Relaxed surfaces of N7Ti8Al2 (R-3m)

Miller indices refer to the conventional cell with roughly a = 3.0 Å, c = 71.6 Å. A slab's termination, or an adsorbate's site, needn't be the most stable one. Unless it was free, the lattice is the bulk crystal's, which may come from another functional.

A (0001) slab (2 Al, 7 N and 8 Ti atoms), relaxed in r2SCAN:
17
Lattice="2.9838 0 0 -1.4919 2.5841 0 0 0 36.1909" pbc="T T F"
Al 0 0 7.366
Ti 1.492 0.861 9.586
N 0 1.723 10.741
Ti 0 0 11.958
N 1.492 0.861 13.193
Ti 0 1.723 14.45
N 0 0 15.65
Ti 1.492 0.861 16.852
N 0 1.723 18.095
Ti 0 0 19.339
N 1.492 0.861 20.541
Ti 0 1.723 21.741
N 0 0 22.998
Ti 1.492 0.861 24.233
N 0 1.723 25.45
Ti 0 0 26.605
Al 1.492 0.861 28.825

A (0 1 -1 17) slab (10 Al, 35 N and 40 Ti atoms), relaxed in r2SCAN:
85
Lattice="2.9838 0 0 1.4919 27.9447 0 0 0 24.8671" pbc="T T F"
N 1.492 26.013 7.486
Ti 2.984 27.359 7.576
N 1.492 23.029 7.686
Ti 2.984 24.528 7.748
N 1.492 20.098 7.821
Ti 2.984 21.57 7.916
N 1.492 17.116 7.979
Al 2.984 1.776 8.057
N 1.492 14.164 8.149
Ti 2.984 18.611 8.075
Ti 2.984 15.655 8.235
Al 1.492 4.313 8.35
N 1.492 11.198 8.308
N 1.492 8.21 8.449
Ti 2.984 12.68 8.397
Ti 2.984 9.731 8.56
Ti 2.984 6.856 8.671
Ti 1.492 26.127 9.644
N 2.984 24.676 9.748
N 2.984 21.7 9.901
Ti 1.492 23.201 9.866
Ti 1.492 20.179 9.992
Ti 1.492 17.271 10.146
N 2.984 18.728 10.088
Al 1.492 0.503 10.173
N 2.984 15.766 10.232
Ti 1.492 14.265 10.32
N 2.984 12.796 10.403
Al 2.984 3.061 10.473
Ti 1.492 11.332 10.477
Ti 1.492 8.313 10.643
N 2.984 9.828 10.563
N 2.984 6.838 10.717
Ti 1.492 5.421 10.867
Ti 2.984 24.747 11.797
Ti 2.984 21.836 12.037
N 1.492 23.334 11.959
N 1.492 20.343 12.111
Ti 2.984 18.841 12.187
Al 1.492 27.096 12.246
N 1.492 17.37 12.271
N 1.492 14.404 12.434
Ti 2.984 15.895 12.358
Ti 2.984 12.913 12.509
Al 1.492 1.712 12.622
N 1.492 11.438 12.596
Ti 2.984 9.967 12.68
Ti 2.984 6.972 12.83
N 1.492 8.465 12.756
N 1.492 5.474 12.908
Ti 2.984 4.061 13.07
Ti 1.492 23.387 14.001
N 2.984 21.97 14.15
Ti 1.492 20.495 14.224
N 2.984 18.98 14.304
Ti 1.492 17.476 14.39
Al 2.984 25.748 14.394
Ti 1.492 14.543 14.547
N 2.984 16.012 14.464
N 2.984 13.042 14.635
Al 2.984 0.36 14.695
Ti 1.492 11.538 14.721
N 2.984 10.08 14.779
Ti 1.492 8.629 14.875
Ti 1.492 5.607 15.001
N 2.984 7.108 14.966
N 2.984 4.133 15.12
Ti 1.492 2.681 15.223
Ti 2.984 21.952 16.196
Ti 2.984 19.077 16.307
N 1.492 20.598 16.418
Ti 2.984 16.128 16.47
Al 1.492 24.495 16.517
Ti 2.984 13.154 16.632
N 1.492 17.61 16.559
N 1.492 14.644 16.718
Ti 2.984 10.197 16.792
Al 2.984 27.032 16.81
N 1.492 11.692 16.888
Ti 2.984 7.239 16.951
N 1.492 8.71 17.047
Ti 2.984 4.28 17.119
N 1.492 5.779 17.181
Ti 2.984 1.45 17.291
N 1.492 2.795 17.381

A (0 1 -1 20) slab (10 Al, 35 N and 40 Ti atoms), relaxed in r2SCAN:
85
Lattice="2.9838 0 0 0 29.3813 0 0 0 24.5097" pbc="T T F"
Al 0 10.688 7.427
N 0 14.438 7.833
Ti 1.492 13.052 7.935
N 0 17.412 7.905
Ti 1.492 15.931 8.046
N 0 20.38 7.965
N 0 23.333 8.019
Ti 1.492 18.885 8.102
N 0 26.317 8.084
N 0 2.848 8.192
Ti 1.492 21.86 8.163
Ti 1.492 24.815 8.227
N 0 29.247 8.173
Ti 1.492 1.351 8.345
Ti 1.492 27.777 8.291
Ti 1.492 4.185 8.361
Al 0 6.503 8.999
Al 1.492 9.052 9.375
Ti 0 11.442 10.025
N 1.492 12.874 9.979
Ti 0 14.346 10.013
N 1.492 15.871 10.044
Ti 0 17.388 10.077
N 1.492 18.845 10.111
Ti 0 20.31 10.137
N 1.492 21.817 10.161
Ti 0 23.326 10.193
N 1.492 24.781 10.242
Ti 0 2.801 10.348
Ti 0 26.232 10.257
N 1.492 27.76 10.278
N 1.492 1.356 10.358
Ti 0 29.263 10.365
Al 1.492 5.08 11.001
Al 0 7.586 11.505
Ti 1.492 9.918 12.086
N 0 11.345 12.059
Ti 1.492 12.846 12.094
N 0 14.342 12.13
Ti 1.492 15.846 12.169
N 0 17.32 12.195
Ti 1.492 18.797 12.215
N 0 20.291 12.255
Ti 1.492 21.785 12.295
N 0 23.262 12.315
Ti 1.492 24.735 12.341
Ti 1.492 1.282 12.423
N 0 26.239 12.38
Ti 1.492 27.735 12.415
N 0 29.236 12.451
Al 0 3.614 13.005
Al 1.492 6.12 13.508
Ti 0 11.318 14.144
Ti 0 8.399 14.162
N 1.492 9.844 14.151
N 1.492 12.821 14.232
Ti 0 14.349 14.253
N 1.492 15.8 14.268
Ti 0 17.256 14.317
N 1.492 18.764 14.349
Ti 0 20.271 14.373
N 1.492 21.736 14.398
Ti 0 23.193 14.432
N 1.492 24.71 14.466
Ti 0 26.236 14.496
N 1.492 27.707 14.531
Ti 0 29.139 14.485
Al 1.492 2.147 15.135
Al 0 4.697 15.511
Ti 1.492 7.015 16.149
Ti 1.492 9.849 16.165
Ti 1.492 12.804 16.218
N 0 8.352 16.317
N 0 11.334 16.337
Ti 1.492 15.766 16.283
Ti 1.492 18.721 16.346
N 0 14.264 16.425
Ti 1.492 21.696 16.408
N 0 17.248 16.491
N 0 20.201 16.545
Ti 1.492 24.65 16.463
N 0 23.169 16.605
Ti 1.492 27.529 16.574
N 0 26.143 16.677
Al 0 0.512 17.083
